Relaxed structures: I-43d Y2C3(100) on Fm-3m MgO(100)

1 cell of Y2C3(100) on 8 of MgO(100), with [001] along [001]; the film is strained by +1.8% and +1.8% in the plane and −0.6% along its normal. The learned potential PET-MAD placed the film on the substrate, for up to three pairs of terminations. DFT then relaxed up to 6 Å on each side of the interface, with the rest of the substrate held and the rest of the film rigid, and the same atoms of each slab alone.

The interface (36 C, 72 Mg, 72 O and 24 Y atoms), relaxed in r2SCAN+rVV10:
204
Lattice="5.9181 5.9181 0 -5.9181 5.9181 0 0 0 44.8" pbc="T T F"
O 1.477 1.479 7.028
Mg -0.003 2.959 7.044
Mg 2.956 2.959 7.044
O -1.482 4.438 7.028
O 1.477 4.438 7.028
O 4.436 4.438 7.028
Mg -2.962 5.918 7.044
Mg -0.003 5.918 7.044
Mg 2.956 5.918 7.044
Mg 5.915 5.918 7.044
O -1.482 7.397 7.028
O 1.477 7.398 7.028
O 4.436 7.397 7.028
Mg -0.003 8.877 7.044
Mg 2.956 8.877 7.044
O 1.477 10.357 7.028
Mg 1.477 1.479 9.132
Mg -1.482 4.439 9.132
Mg 1.477 4.439 9.132
Mg 4.436 4.439 9.132
Mg -1.482 7.397 9.132
Mg 1.477 7.397 9.132
Mg 4.436 7.397 9.132
Mg 1.477 10.357 9.132
O -0.003 2.958 9.151
O 2.956 2.959 9.151
O -2.962 5.918 9.151
O -0.003 5.918 9.151
O 2.956 5.918 9.151
O 5.915 5.918 9.151
O -0.003 8.877 9.151
O 2.956 8.877 9.151
O 1.478 1.479 11.244
Mg -0.002 2.959 11.226
Mg 2.957 2.959 11.226
O -1.481 4.438 11.244
O 1.478 4.438 11.244
O 4.437 4.438 11.244
Mg -2.961 5.918 11.226
Mg -0.002 5.918 11.226
Mg 2.957 5.918 11.226
Mg 5.916 5.918 11.226
O -1.481 7.397 11.244
O 1.478 7.397 11.244
O 4.437 7.397 11.244
Mg -0.002 8.877 11.226
Mg 2.957 8.877 11.226
O 1.478 10.356 11.244
O 0 0 13.326
Mg -1.48 1.48 13.326
Mg 1.48 1.48 13.326
O -2.959 2.959 13.326
O 0 2.959 13.326
O 2.959 2.959 13.326
Mg -4.439 4.439 13.326
Mg -1.48 4.439 13.326
Mg 1.479 4.439 13.326
Mg 4.439 4.439 13.326
O -2.959 5.918 13.326
O 0 5.918 13.326
O 2.959 5.918 13.326
Mg -1.48 7.398 13.326
Mg 1.479 7.398 13.326
O 0 8.877 13.326
Mg 0 0 15.419
O -1.48 1.48 15.419
O 1.48 1.48 15.419
Mg -2.959 2.959 15.419
Mg 0 2.959 15.419
Mg 2.959 2.959 15.419
O -4.439 4.439 15.419
O -1.48 4.439 15.419
O 1.479 4.439 15.419
O 4.439 4.439 15.419
Mg -2.959 5.918 15.419
Mg 0 5.918 15.419
Mg 2.959 5.918 15.419
O -1.48 7.398 15.419
O 1.479 7.398 15.419
Mg 0 8.877 15.419
O 0 0 17.511
Mg -1.48 1.48 17.511
Mg 1.48 1.48 17.511
O -2.959 2.959 17.511
O 0 2.959 17.511
O 2.959 2.959 17.511
Mg -4.439 4.439 17.511
Mg -1.48 4.439 17.511
Mg 1.479 4.439 17.511
Mg 4.439 4.439 17.511
O -2.959 5.918 17.511
O 0 5.918 17.511
O 2.959 5.918 17.511
Mg -1.48 7.398 17.511
Mg 1.479 7.398 17.511
O 0 8.877 17.511
Mg -0.007 0.007 19.616
O -1.477 1.488 19.619
O 1.475 1.484 19.619
Mg -2.95 2.956 19.611
Mg 0.002 2.958 19.619
Mg 2.949 2.961 19.613
O -4.433 4.441 19.604
O -1.475 4.434 19.615
O 1.477 4.431 19.619
O 4.432 4.438 19.612
Mg -2.96 5.92 19.608
Mg 0.008 5.912 19.613
Mg 2.96 5.917 19.622
O -1.484 7.394 19.604
O 1.486 7.398 19.613
Mg 0 8.878 19.602
O -0.004 0.027 21.696
Mg 1.47 1.496 21.726
O 2.929 2.948 21.735
O -2.926 2.973 21.738
Mg -1.47 4.423 21.702
Mg 4.42 4.422 21.71
O -2.955 5.915 21.711
O 0.002 5.887 21.698
O 2.959 5.918 21.716
Mg -1.486 7.411 21.682
Mg 1.498 7.413 21.709
O 0.002 8.877 21.661
Mg 1.487 10.344 21.683
Mg -1.482 1.504 21.759
O -0.003 2.962 21.799
Mg 1.482 4.413 21.76
Mg 0.043 5.983 23.723
O -1.446 7.403 23.678
O 1.455 10.351 23.683
Mg -0.036 11.776 23.72
Mg -2.963 5.929 23.767
Mg 2.961 5.916 23.798
O 1.473 7.395 23.801
Mg 0 8.879 23.766
O -1.472 10.359 23.804
O 1.492 4.457 23.892
O 4.423 7.382 23.889
Mg -2.897 8.882 23.976
Mg 2.89 8.862 23.967
Mg 0.013 2.946 24.077
O -1.457 4.552 24.138
O -4.464 7.294 24.069
C -3.904 4.442 26.236
C -2.073 7.324 26.192
C 0.004 2.934 26.384
C -2.611 8.457 26.44
Y -1.461 4.938 26.47
C 2.558 9.229 26.476
Y -4.503 6.805 26.563
C -0.088 2.935 27.678
Y 2.112 4.282 27.773
Y 3.705 7.457 27.786
C 4.437 5.02 28.016
C 1.359 6.712 28.036
C 5.572 5.63 28.247
C 0.206 6.119 28.22
C -3.174 6.058 28.593
Y -1.572 7.895 28.645
Y 1.461 9.815 28.675
Y 0.774 1.422 29.815
Y -0.882 4.402 29.815
C -3.011 5.86 29.895
C 2.661 3.227 30.137
C 3.153 8.547 30.109
C -1.689 1.813 30.171
C 1.53 3.958 30.177
C -0.042 8.84 30.518
Y 4.412 4.934 30.613
Y 1.403 6.825 30.63
Y -3.922 4.321 31.836
Y -2.097 7.423 31.84
C -0.041 8.81 31.896
C -0.349 5.62 32.156
C -5.67 6.118 32.177
C 1.039 1.273 32.269
C -1.16 4.56 32.27
Y -1.532 2.038 32.594
Y 1.398 3.787 32.638
C 2.893 5.885 32.614
Y 0.902 7.337 33.867
Y -0.889 10.314 33.862
C 3.001 5.925 33.961
C -4.218 4.25 34.276
C -1.888 7.37 34.282
C -2.613 8.542 34.38
C 2.582 9.115 34.394
Y -1.615 4.967 34.573
Y -4.433 6.856 34.643
C 0.021 3.121 34.955
Y 3.847 7.5 35.735
Y 2.273 4.274 35.772
C 0.31 2.54 36.175
C 1.087 7.317 36.531
C 5.052 5.387 36.61
C 0.637 6.08 36.587
Y -1.473 7.651 36.605
Y 1.387 9.691 36.575
C -1.132 10.019 36.622
C -3.439 6.019 36.814
C -2.424 5.242 37.167
Y -0.466 4.292 37.716
Y 0.604 1.067 37.831

The strained slab of I-43d Y2C3(100) alone (36 C and 24 Y atoms), relaxed in r2SCAN+rVV10:
60
Lattice="5.9181 5.9181 0 -5.9181 5.9181 0 0 0 25.6" pbc="T T F"
C -2.327 7.437 6.925
C -4.01 4.297 6.969
C -2.932 8.488 7.29
C 2.477 9.116 7.264
Y -1.697 5.13 7.407
Y -4.639 6.582 7.53
C -0.478 3.269 8.03
Y 3.676 7.413 8.64
Y 1.912 4.261 8.723
C 0.16 2.428 8.781
C 4.284 4.919 8.902
C 1.307 6.721 8.922
C 0.132 6.179 9.081
C -0.429 11.305 9.066
C -3.081 5.813 9.42
Y -1.685 7.884 9.515
Y 1.431 9.675 9.518
Y 0.793 1.26 10.734
Y -0.953 4.338 10.659
C -3.014 5.83 10.775
C 3.122 8.469 10.924
C -1.701 1.776 11.044
C 2.589 3.162 11.031
C 1.439 3.871 11.073
C -0.11 8.763 11.396
Y 4.365 4.842 11.509
Y 1.335 6.759 11.539
Y -3.969 4.239 12.719
Y -2.144 7.341 12.723
C -0.088 8.728 12.779
C -0.396 5.538 13.038
C -5.717 6.036 13.06
C 0.993 1.191 13.152
C -1.207 4.478 13.152
Y -1.579 1.956 13.476
Y 1.351 3.705 13.521
C 2.846 5.803 13.497
Y 0.856 7.255 14.75
Y -0.935 10.232 14.744
C 2.954 5.843 14.844
C -1.934 7.287 15.165
C 1.653 10.086 15.159
C -2.659 8.46 15.262
C 2.536 9.033 15.277
Y -1.661 4.885 15.456
Y -4.48 6.774 15.525
C -0.025 3.039 15.838
Y 3.801 7.418 16.618
Y 2.226 4.192 16.655
C 0.263 2.458 17.058
C 1.041 7.235 17.414
C 5.005 5.305 17.493
C 0.59 5.998 17.47
Y -1.52 7.569 17.488
Y 1.34 9.609 17.457
C -1.178 9.937 17.505
C -3.486 5.937 17.697
C -2.47 5.16 18.05
Y -0.512 4.21 18.599
Y 0.557 0.985 18.714

The interface (36 C, 72 Mg, 72 O and 24 Y atoms), relaxed in r2SCAN+rVV10:
204
Lattice="5.9181 5.9181 0 -5.9181 5.9181 0 0 0 44.8" pbc="T T F"
O 1.477 1.479 6.777
Mg -0.003 2.959 6.793
Mg 2.956 2.959 6.793
O -1.482 4.438 6.777
O 1.477 4.438 6.777
O 4.436 4.438 6.777
Mg -2.962 5.918 6.793
Mg -0.003 5.918 6.793
Mg 2.956 5.918 6.793
Mg 5.915 5.918 6.793
O -1.482 7.397 6.777
O 1.477 7.398 6.777
O 4.436 7.397 6.777
Mg -0.003 8.877 6.793
Mg 2.956 8.877 6.793
O 1.477 10.357 6.777
Mg 1.477 1.479 8.882
O -0.003 2.958 8.9
O 2.956 2.959 8.9
Mg -1.482 4.439 8.882
Mg 1.477 4.439 8.882
Mg 4.436 4.439 8.882
O -2.962 5.918 8.9
O -0.003 5.918 8.9
O 2.956 5.918 8.9
O 5.915 5.918 8.9
Mg -1.482 7.397 8.882
Mg 1.477 7.397 8.882
Mg 4.436 7.397 8.882
O -0.003 8.877 8.9
O 2.956 8.877 8.9
Mg 1.477 10.357 8.882
O 1.478 1.479 10.993
Mg -0.002 2.959 10.976
Mg 2.957 2.959 10.976
O -1.481 4.438 10.993
O 1.478 4.438 10.993
O 4.437 4.438 10.993
Mg -2.961 5.918 10.976
Mg -0.002 5.918 10.976
Mg 2.957 5.918 10.976
Mg 5.916 5.918 10.976
O -1.481 7.397 10.993
O 1.478 7.397 10.993
O 4.437 7.397 10.993
Mg -0.002 8.877 10.976
Mg 2.957 8.877 10.976
O 1.478 10.356 10.993
O 0 0 13.076
Mg -1.48 1.48 13.076
Mg 1.48 1.48 13.076
O -2.959 2.959 13.076
O 0 2.959 13.076
O 2.959 2.959 13.076
Mg -4.439 4.439 13.076
Mg -1.48 4.439 13.076
Mg 1.479 4.439 13.076
Mg 4.439 4.439 13.076
O -2.959 5.918 13.076
O 0 5.918 13.076
O 2.959 5.918 13.076
Mg -1.48 7.398 13.076
Mg 1.479 7.398 13.076
O 0 8.877 13.076
Mg 0 0 15.168
O -1.48 1.48 15.168
O 1.48 1.48 15.168
Mg -2.959 2.959 15.168
Mg 0 2.959 15.168
Mg 2.959 2.959 15.168
O -4.439 4.439 15.168
O -1.48 4.439 15.168
O 1.479 4.439 15.168
O 4.439 4.439 15.168
Mg -2.959 5.918 15.168
Mg 0 5.918 15.168
Mg 2.959 5.918 15.168
O -1.48 7.398 15.168
O 1.479 7.398 15.168
Mg 0 8.877 15.168
O 0 0 17.261
Mg -1.48 1.48 17.261
Mg 1.48 1.48 17.261
O -2.959 2.959 17.261
O 0 2.959 17.261
O 2.959 2.959 17.261
Mg -4.439 4.439 17.261
Mg -1.48 4.439 17.261
Mg 1.479 4.439 17.261
Mg 4.439 4.439 17.261
O -2.959 5.918 17.261
O 0 5.918 17.261
O 2.959 5.918 17.261
Mg -1.48 7.398 17.261
Mg 1.479 7.398 17.261
O 0 8.877 17.261
Mg 0.006 0.007 19.353
Mg -0.002 2.962 19.362
Mg 2.958 2.959 19.361
O -4.433 4.442 19.361
O -1.479 4.446 19.369
O 1.477 4.441 19.367
O 4.438 4.438 19.355
Mg -2.954 5.921 19.361
Mg 0.002 5.918 19.369
Mg 2.949 5.92 19.36
O -4.431 7.401 19.356
O -1.477 7.395 19.367
O 1.477 7.391 19.363
O 4.434 7.396 19.358
Mg 0.008 8.87 19.361
Mg 2.957 8.876 19.367
O 0.02 0.02 21.426
O 0.006 2.969 21.438
Mg 4.441 4.459 21.422
O 0.006 8.852 21.444
Mg -4.425 4.451 21.455
Mg -1.485 4.458 21.487
Mg 1.472 4.457 21.479
O -2.94 5.943 21.495
O -0.004 5.918 21.527
O 2.932 5.908 21.474
Mg -4.426 7.396 21.461
Mg -1.464 7.386 21.467
Mg 1.481 7.373 21.503
Mg 4.415 7.377 21.452
O -2.96 8.871 21.465
O 2.956 8.876 21.454
Mg -0.068 2.905 23.434
O -1.428 10.373 23.401
Mg -0.001 0 23.537
O -1.475 1.479 23.541
O -4.439 4.449 23.543
Mg -2.906 8.92 23.511
Mg 0.047 8.944 23.483
Mg 2.953 8.876 23.546
O 1.47 1.509 23.601
O -1.5 4.404 23.581
O 1.486 7.417 23.632
O 1.441 4.335 23.746
Mg -2.997 5.894 23.656
Mg 3.021 5.93 23.719
Mg -0.011 5.902 23.8
O -1.478 7.472 23.801
C 3.758 4.181 25.829
Y 1.331 3.852 26.099
C 3.289 5.351 26.094
C -0.087 5.756 26.059
Y -1.411 7.797 26.216
Y 2.161 7.144 27.348
C 0.067 5.702 27.377
Y -2.088 4.362 27.457
C -1.397 1.932 27.597
C 1.447 9.678 27.554
C -0.224 2.522 27.685
C 0.321 9.01 27.702
C -2.794 8.464 28.069
Y -4.445 6.617 28.226
Y 4.355 4.712 28.258
Y 0.824 4.279 29.39
Y -0.844 7.217 29.406
C -3.042 8.669 29.367
C -1.601 4.662 29.779
C -2.719 5.429 29.756
C 2.709 6.039 29.752
C 1.643 6.863 29.761
C 0.034 11.683 30.077
Y -1.453 1.831 30.181
Y 1.443 9.626 30.199
Y 3.852 4.341 31.4
Y -3.891 7.157 31.396
C -0.01 11.646 31.456
C 0.279 3.036 31.737
C -0.318 8.456 31.715
C 1.07 4.109 31.829
C -1.129 7.396 31.829
Y -1.46 4.914 32.195
Y 1.412 6.589 32.204
C 2.922 8.726 32.181
Y -0.88 1.313 33.434
Y 0.889 10.236 33.444
C -2.85 2.93 33.509
C 4.07 4.414 33.822
C 3.259 5.514 33.85
C -4.295 6.951 33.841
C -3.259 6.085 34.019
Y 1.523 3.694 34.08
Y -1.408 7.844 34.361
C 0.095 5.513 34.798
Y -2.188 4.368 35.367
Y 2.059 7.115 35.41
C 0.461 9.064 35.769
C -0.418 6.114 35.938
C -1.041 1.317 36.055
C 2.571 3.031 36.088
C 1.004 10.247 36.086
Y 4.387 4.847 36.175
Y -4.487 6.704 36.204
C -0.582 2.516 36.253
C -2.567 8.423 36.992
Y 0.799 4.358 37.093
C 2.687 5.918 37.595
Y -0.47 7.58 37.629
C 1.71 6.587 38.035

The strained slab of I-43d Y2C3(100) alone (36 C and 24 Y atoms), relaxed in r2SCAN+rVV10:
60
Lattice="5.9181 5.9181 0 -5.9181 5.9181 0 0 0 25.6" pbc="T T F"
C 3.736 4.505 6.562
Y -1.152 8.235 6.944
C 3.136 5.536 6.996
Y 1.603 3.564 7.493
C -0.279 6.153 7.575
C -0.261 2.247 8.435
C 0.322 5.366 8.41
Y 2.062 7.217 8.419
Y -1.92 4.256 8.474
C 0.415 9.29 8.477
C 1.647 9.78 8.48
C -1.459 1.774 8.635
C -2.538 8.273 8.692
Y 4.355 4.837 9.193
Y -4.384 6.511 9.195
C 2.705 2.923 9.753
Y -0.876 7.281 10.297
Y 0.904 4.294 10.489
C -2.681 5.457 10.727
C -1.547 4.706 10.769
C 1.576 6.857 10.75
C 2.695 6.094 10.856
C 0.033 11.698 11.047
Y -1.433 1.839 11.202
Y 1.45 9.662 11.204
Y 3.867 4.367 12.389
Y -3.876 7.183 12.384
C 0.005 11.672 12.445
C 0.294 3.062 12.726
C -0.303 8.482 12.704
C 1.085 4.135 12.818
C -1.114 7.422 12.818
Y -1.445 4.94 13.184
Y 1.427 6.615 13.193
C 2.937 8.752 13.17
Y -0.866 1.339 14.422
Y 0.904 10.262 14.433
C -2.835 2.956 14.497
C 4.084 4.44 14.811
C 3.274 5.54 14.839
C -4.28 6.977 14.83
C -3.244 6.112 15.008
Y 1.538 3.72 15.069
Y -1.393 7.87 15.35
C 0.11 5.539 15.787
Y -2.174 4.394 16.356
Y 2.074 7.141 16.399
C 0.476 9.09 16.758
C -0.403 6.14 16.927
C -1.026 1.343 17.044
C 2.586 3.057 17.077
C 1.019 10.273 17.075
C -0.567 2.542 17.242
Y 4.402 4.873 17.164
Y -4.472 6.73 17.192
C -2.552 8.449 17.98
Y 0.814 4.384 18.082
C 2.702 5.944 18.584
Y -0.455 7.606 18.617
C 1.725 6.613 19.024

The interface (36 C, 72 Mg, 72 O and 24 Y atoms), relaxed in r2SCAN+rVV10:
204
Lattice="5.9181 5.9181 0 -5.9181 5.9181 0 0 0 44.8" pbc="T T F"
O 1.477 1.479 6.9
Mg -0.003 2.959 6.916
Mg 2.956 2.959 6.916
O -1.482 4.438 6.9
O 1.477 4.438 6.9
O 4.436 4.438 6.9
Mg -2.962 5.918 6.916
Mg -0.003 5.918 6.916
Mg 2.956 5.918 6.916
Mg 5.915 5.918 6.916
O -1.482 7.397 6.9
O 1.477 7.398 6.9
O 4.436 7.397 6.9
Mg -0.003 8.877 6.916
Mg 2.956 8.877 6.916
O 1.477 10.357 6.9
Mg 1.477 1.479 9.004
O -0.003 2.958 9.023
O 2.956 2.959 9.023
Mg -1.482 4.439 9.004
Mg 1.477 4.439 9.004
Mg 4.436 4.439 9.004
O -2.962 5.918 9.023
O -0.003 5.918 9.023
O 2.956 5.918 9.023
O 5.915 5.918 9.023
Mg -1.482 7.397 9.004
Mg 1.477 7.397 9.004
Mg 4.436 7.397 9.004
O -0.003 8.877 9.023
O 2.956 8.877 9.023
Mg 1.477 10.357 9.004
O 1.478 1.479 11.116
Mg -0.002 2.959 11.098
Mg 2.957 2.959 11.098
O -1.481 4.438 11.116
O 1.478 4.438 11.116
O 4.437 4.438 11.116
Mg -2.961 5.918 11.098
Mg -0.002 5.918 11.098
Mg 2.957 5.918 11.098
Mg 5.916 5.918 11.098
O -1.481 7.397 11.116
O 1.478 7.397 11.116
O 4.437 7.397 11.116
Mg -0.002 8.877 11.098
Mg 2.957 8.877 11.098
O 1.478 10.356 11.116
O 0 0 13.198
Mg -1.48 1.48 13.198
Mg 1.48 1.48 13.198
O -2.959 2.959 13.198
O 0 2.959 13.198
O 2.959 2.959 13.198
Mg -4.439 4.439 13.198
Mg -1.48 4.439 13.198
Mg 1.479 4.439 13.198
Mg 4.439 4.439 13.198
O -2.959 5.918 13.198
O 0 5.918 13.198
O 2.959 5.918 13.198
Mg -1.48 7.398 13.198
Mg 1.479 7.398 13.198
O 0 8.877 13.198
Mg 0 0 15.291
O -1.48 1.48 15.291
O 1.48 1.48 15.291
Mg -2.959 2.959 15.291
Mg 0 2.959 15.291
Mg 2.959 2.959 15.291
O -4.439 4.439 15.291
O -1.48 4.439 15.291
O 1.479 4.439 15.291
O 4.439 4.439 15.291
Mg -2.959 5.918 15.291
Mg 0 5.918 15.291
Mg 2.959 5.918 15.291
O -1.48 7.398 15.291
O 1.479 7.398 15.291
Mg 0 8.877 15.291
O 0 0 17.383
Mg -1.48 1.48 17.383
Mg 1.48 1.48 17.383
O -2.959 2.959 17.383
O 0 2.959 17.383
O 2.959 2.959 17.383
Mg -4.439 4.439 17.383
Mg -1.48 4.439 17.383
Mg 1.479 4.439 17.383
Mg 4.439 4.439 17.383
O -2.959 5.918 17.383
O 0 5.918 17.383
O 2.959 5.918 17.383
Mg -1.48 7.398 17.383
Mg 1.479 7.398 17.383
O 0 8.877 17.383
Mg -0.001 0 19.488
O -1.477 1.482 19.484
O 1.48 1.488 19.488
Mg -2.959 2.96 19.477
Mg 0.004 2.96 19.482
O -1.476 4.439 19.479
O 1.483 4.435 19.484
Mg -2.964 5.921 19.484
Mg 0 5.919 19.479
Mg 2.963 5.916 19.486
O -1.484 7.4 19.487
O 1.478 7.396 19.479
Mg -2.958 8.876 19.486
Mg -0.007 8.875 19.483
O -1.484 10.351 19.488
O 1.475 10.354 19.48
O -0.001 0.003 21.567
Mg -1.465 1.493 21.58
Mg 1.471 1.5 21.613
O -2.956 2.961 21.561
O 0.019 2.984 21.61
O 2.953 2.962 21.645
Mg -1.48 4.424 21.575
Mg 1.494 4.421 21.571
O -2.956 5.929 21.558
O 0.007 5.911 21.565
O 2.948 5.902 21.579
Mg -1.492 7.417 21.591
Mg 1.483 7.415 21.576
O -0.019 8.856 21.595
Mg -1.476 10.34 21.616
Mg 1.455 10.337 21.571
Mg -3.035 5.854 23.571
Mg 0.009 5.93 23.556
Mg 3.026 5.982 23.627
O 1.477 10.345 23.64
O -1.483 1.49 23.651
O -1.495 4.467 23.675
O 4.452 4.468 23.699
O -4.452 7.368 23.712
O 1.495 7.386 23.659
Mg 2.954 8.881 23.687
Mg -0.002 11.831 23.669
Mg -0.059 2.928 23.811
O -1.476 7.3 23.82
Mg 0.042 8.897 23.819
O 1.463 4.531 23.935
Mg -2.938 8.874 23.895
C -2.866 8.867 26.105
Y 1.537 4.807 26.235
Y -1.653 6.821 26.166
Y 0.843 1.415 27.377
C 2.853 2.885 27.42
C -4.471 4.813 27.43
C -3.3 5.439 27.399
C 3.199 6.171 27.445
Y -0.937 10.225 27.374
C 4.357 6.814 27.495
C -0.233 6.075 27.884
Y 1.415 7.918 28.125
Y -1.417 3.879 28.176
C 0.112 5.848 29.193
Y 2.097 4.245 29.398
Y -2.062 7.296 29.357
C 1.228 1.621 29.718
C -0.243 9.077 29.669
C -1.363 9.835 29.715
C 0.246 2.548 29.777
C 2.973 8.794 29.999
Y -4.423 4.897 30.088
Y 4.401 6.752 30.116
Y 0.963 7.307 31.321
Y -0.927 4.288 31.354
C 2.946 8.785 31.38
C 2.66 5.547 31.651
C -2.662 6.045 31.672
C 1.848 4.487 31.765
C -1.87 7.118 31.764
Y 1.518 2.005 32.13
Y -1.528 9.598 32.14
C -0.019 11.735 32.116
Y -3.844 4.316 33.367
C -5.826 5.876 33.445
Y 3.889 7.293 33.384
C -1.074 4.151 33.786
C 1.037 7.406 33.782
C 0.286 8.535 33.913
C -0.249 3.083 33.965
Y 1.481 4.987 34.088
Y -1.472 6.631 34.183
C -2.958 8.786 34.184
Y 0.979 1.444 35.309
Y -0.896 10.184 35.344
C -2.729 8.57 35.483
C 3.18 6.034 35.648
C -3.238 5.483 35.671
C -3.834 4.367 35.974
C 3.805 7.157 35.965
Y -1.396 3.606 36.183
Y 1.394 7.94 36.171
C -0.22 5.944 36.252
Y 2.236 4.436 37.431
Y -2.104 7.314 37.374
C 0.436 2.623 37.487
C 0.154 5.772 37.475
C -0.339 9.1 37.577
C 1.529 2.097 37.853
C -1.394 9.689 37.95

The strained slab of I-43d Y2C3(100) alone (36 C and 24 Y atoms), relaxed in r2SCAN+rVV10:
60
Lattice="5.9181 5.9181 0 -5.9181 5.9181 0 0 0 25.6" pbc="T T F"
Y 1.701 5.316 6.897
Y -1.47 6.291 6.922
C 2.692 3.336 7.389
C -2.483 8.202 7.64
Y 1.1 1.324 8.133
Y -0.883 10.206 8.137
C -4.416 4.731 8.21
C -3.154 5.148 8.215
C 4.618 6.814 8.228
C 3.378 6.315 8.299
C 0.085 5.815 8.695
Y -1.226 3.671 8.977
Y 1.511 7.892 8.979
Y 2.201 4.322 10.071
C 0.174 5.784 10.094
Y -1.862 7.216 10.08
C 1.62 1.738 10.425
C 0.469 2.457 10.374
C -0.146 9.075 10.399
C -1.322 9.775 10.44
C -2.781 2.85 10.764
Y -4.264 4.828 10.858
Y 4.539 6.722 10.887
C -2.795 2.799 12.146
Y -0.774 4.287 12.1
Y 1.08 7.265 12.096
C 2.802 5.517 12.388
C -2.519 6.015 12.41
C 1.991 4.457 12.502
C -1.728 7.088 12.502
Y 1.66 1.975 12.868
Y -1.386 9.569 12.878
C 0.124 11.706 12.854
Y -3.701 4.286 14.104
Y 4.032 7.263 14.122
C -5.683 5.847 14.183
C -0.931 4.121 14.524
C 1.179 7.376 14.52
C -0.107 3.054 14.702
C 0.428 8.506 14.651
Y 1.623 4.957 14.826
Y -1.329 6.601 14.921
C -2.816 8.756 14.921
Y 1.122 1.414 16.047
Y -0.753 10.154 16.082
C -2.586 8.541 16.221
C -3.096 5.454 16.408
C 3.323 6.004 16.386
C -3.692 4.337 16.711
C 3.948 7.128 16.703
Y -1.253 3.576 16.92
Y 1.536 7.91 16.909
C -0.078 5.915 16.99
Y -1.961 7.285 18.112
C 0.579 2.594 18.225
Y 2.379 4.407 18.168
C 0.296 5.742 18.212
C -0.196 9.07 18.315
C 1.671 2.067 18.591
C -1.252 9.659 18.688
